Relaxed surfaces of Pd5Si2 (C2/c)

Miller indices refer to the conventional cell with roughly a = 13.1 Å, b = 5.8 Å, c = 5.6 Å, beta = 97.7°. A slab's termination, or an adsorbate's site, needn't be the most stable one. Unless it was free, the lattice is the bulk crystal's, which may come from another functional.

A (111) slab with OH added as an adsorbate (1 H, 1 O, 20 Pd and 8 Si atoms), relaxed in RPBE with the first 14 atoms held:
30
Lattice="7.1962 0 0 -1.6562 7.9606 0 0 0 21.2153" pbc="T T F"
Pd 2.998 2.488 6.026
Pd 5.588 4.459 6.153
Pd 1.105 7.579 6.375
Pd 2.93 5.441 6.88
Si 0.371 5.358 7.046
Si 1.177 1.24 7.224
Pd 5.615 7.065 7.381
Si 3.229 7.687 7.621
Pd 6.031 1.811 7.66
Si 4.126 3.584 7.809
Pd 1.367 3.458 8.128
Pd 3.304 1.352 8.594
Pd 5.999 4.493 8.993
Pd 1.118 6.513 9.059
Pd 0.73 0.811 9.64
Pd 3.974 6.892 9.755
Pd 3.345 4.067 10.036
Pd 5.519 1.895 10.583
Si 2.51 1.921 10.818
Pd 0.657 3.606 11.056
Si 1.713 5.67 11.186
Pd -0.699 6.328 11.308
Si 5.474 4.158 11.435
Pd 2.073 7.955 11.624
Si 6.232 0.056 12.007
Pd 3.821 5.698 12.34
Pd 1.202 1.052 12.509
Pd 3.758 2.851 12.613
O 6.328 0.404 13.719
H 5.776 1.172 13.954

A (111) slab with OH added as an adsorbate (1 H, 1 O, 20 Pd and 8 Si atoms), relaxed in RPBE with the first 14 atoms held:
30
Lattice="7.1962 0 0 -1.6562 7.9606 0 0 0 21.2153" pbc="T T F"
Pd 2.998 2.488 6.026
Pd 5.588 4.459 6.153
Pd 1.105 7.579 6.375
Pd 2.93 5.441 6.88
Si 0.371 5.358 7.046
Si 1.177 1.24 7.224
Pd 5.615 7.065 7.381
Si 3.229 7.687 7.621
Pd 6.031 1.811 7.66
Si 4.126 3.584 7.809
Pd 1.367 3.458 8.128
Pd 3.304 1.352 8.594
Pd 5.999 4.493 8.993
Pd 1.118 6.513 9.059
Pd 0.723 0.742 9.706
Pd 3.968 6.738 9.67
Pd 3.366 3.991 10.095
Pd 5.475 1.93 10.494
Si 2.496 1.862 10.831
Pd 0.65 3.552 11.061
Si 1.798 5.606 11.171
Pd -0.602 6.21 11.317
Si 5.461 4.083 11.516
Si 6.399 0.007 11.636
Pd 2.139 7.924 11.581
Pd 3.922 5.769 12.346
Pd 1.167 0.962 12.585
Pd 3.656 2.808 12.684
O 2.375 1.827 14.212
H 2.878 1.108 14.631

A (111) slab (20 Pd and 8 Si atoms), relaxed in RPBE with the first 14 atoms held:
28
Lattice="7.1962 0 0 -1.6562 7.9606 0 0 0 21.2153" pbc="T T F"
Pd 2.998 2.488 6.026
Pd 5.588 4.459 6.153
Pd 1.105 7.579 6.375
Pd 2.93 5.441 6.88
Si 0.371 5.358 7.046
Si 1.177 1.24 7.224
Pd 5.615 7.065 7.381
Si 3.229 7.687 7.621
Pd 6.031 1.811 7.66
Si 4.126 3.584 7.809
Pd 1.367 3.458 8.128
Pd 3.304 1.352 8.594
Pd 5.999 4.493 8.993
Pd 1.118 6.513 9.059
Pd 0.731 0.763 9.675
Pd 3.974 6.736 9.675
Pd 3.368 3.983 10.079
Pd 5.491 1.913 10.481
Si 2.513 1.84 10.88
Pd 0.683 3.536 11.086
Si 1.814 5.606 11.162
Pd -0.584 6.223 11.313
Si 5.51 4.102 11.472
Pd 2.14 7.914 11.647
Si 4.668 7.954 11.659
Pd 3.927 5.726 12.35
Pd 1.126 0.861 12.534
Pd 3.802 2.795 12.63
